Relaxed surfaces of SnWO4 (Pnna)

Miller indices refer to the conventional cell with roughly a = 5.6 Å, b = 11.6 Å, c = 5.0 Å. A slab's termination, or an adsorbate's site, needn't be the most stable one. Unless it was free, the lattice is the bulk crystal's, which may come from another functional.

A (010) slab with H added as an adsorbate (1 H, 16 O, 4 Sn and 4 W atoms, net moment 0.8 μB), relaxed in r2SCAN with the first 17 atoms held:
25
Lattice="5.0175 0 0 0 5.6289 0 0 0 26.4535" pbc="T T F"
Sn 3.777 4.443 6.577
O 4.401 0.63 7.385
O 0.459 3.625 7.443
O 2.426 2.107 8.489
O 2.726 4.753 8.486
W 3.742 1.057 9.045
W 1.231 3.818 9.1
O 4.915 2.313 9.62
O 0.241 5.175 9.657
O 2.986 0.548 10.692
O 1.985 3.357 10.798
Sn 1.444 1.43 11.934
Sn 3.574 4.198 12.019
O 3.032 2.272 13.156
O 2.031 5.081 13.261
O 4.777 0.453 14.297
O 0.102 3.316 14.334
W 3.791 1.889 14.783
W 1.287 4.624 14.91
O 2.369 0.78 15.546
O 2.591 3.467 15.458
O 0.564 4.946 16.618
O 4.655 2.088 16.691
H 4.766 3.038 16.886
Sn 1.395 1.031 17.424

A (010) slab (16 O, 4 Sn and 4 W atoms), relaxed in HSE06+D4 with the first 17 atoms held:
24
Lattice="5.0175 0 0 0 5.6289 0 0 0 26.4535" pbc="T T F"
Sn 3.777 4.443 6.577
O 4.401 0.63 7.385
O 0.459 3.625 7.443
O 2.426 2.107 8.489
O 2.726 4.753 8.486
W 3.742 1.057 9.045
W 1.231 3.818 9.1
O 4.915 2.313 9.62
O 0.241 5.175 9.657
O 2.986 0.548 10.692
O 1.985 3.357 10.798
Sn 1.444 1.43 11.934
Sn 3.574 4.198 12.019
O 3.032 2.272 13.156
O 2.031 5.081 13.261
O 4.777 0.453 14.297
O 0.102 3.316 14.334
W 3.787 1.803 14.837
W 1.279 4.563 14.894
O 2.302 0.87 15.443
O 2.583 3.514 15.444
O 4.546 2.007 16.488
O 0.63 5.002 16.543
Sn 1.233 1.193 17.346

A (010) slab with H added as an adsorbate (1 H, 16 O, 4 Sn and 4 W atoms, net moment 1 μB), relaxed in HSE06+D4 with the first 17 atoms held:
25
Lattice="5.0175 0 0 0 5.6289 0 0 0 26.4535" pbc="T T F"
Sn 3.777 4.443 6.577
O 4.401 0.63 7.385
O 0.459 3.625 7.443
O 2.426 2.107 8.489
O 2.726 4.753 8.486
W 3.742 1.057 9.045
W 1.231 3.818 9.1
O 4.915 2.313 9.62
O 0.241 5.175 9.657
O 2.986 0.548 10.692
O 1.985 3.357 10.798
Sn 1.444 1.43 11.934
Sn 3.574 4.198 12.019
O 3.032 2.272 13.156
O 2.031 5.081 13.261
O 4.777 0.453 14.297
O 0.102 3.316 14.334
W 3.81 1.827 14.779
W 1.315 4.569 14.895
O 2.291 0.768 15.505
O 2.599 3.485 15.461
O 0.555 4.907 16.57
O 4.608 2.046 16.716
H 4.749 2.994 16.883
Sn 1.374 0.99 17.398
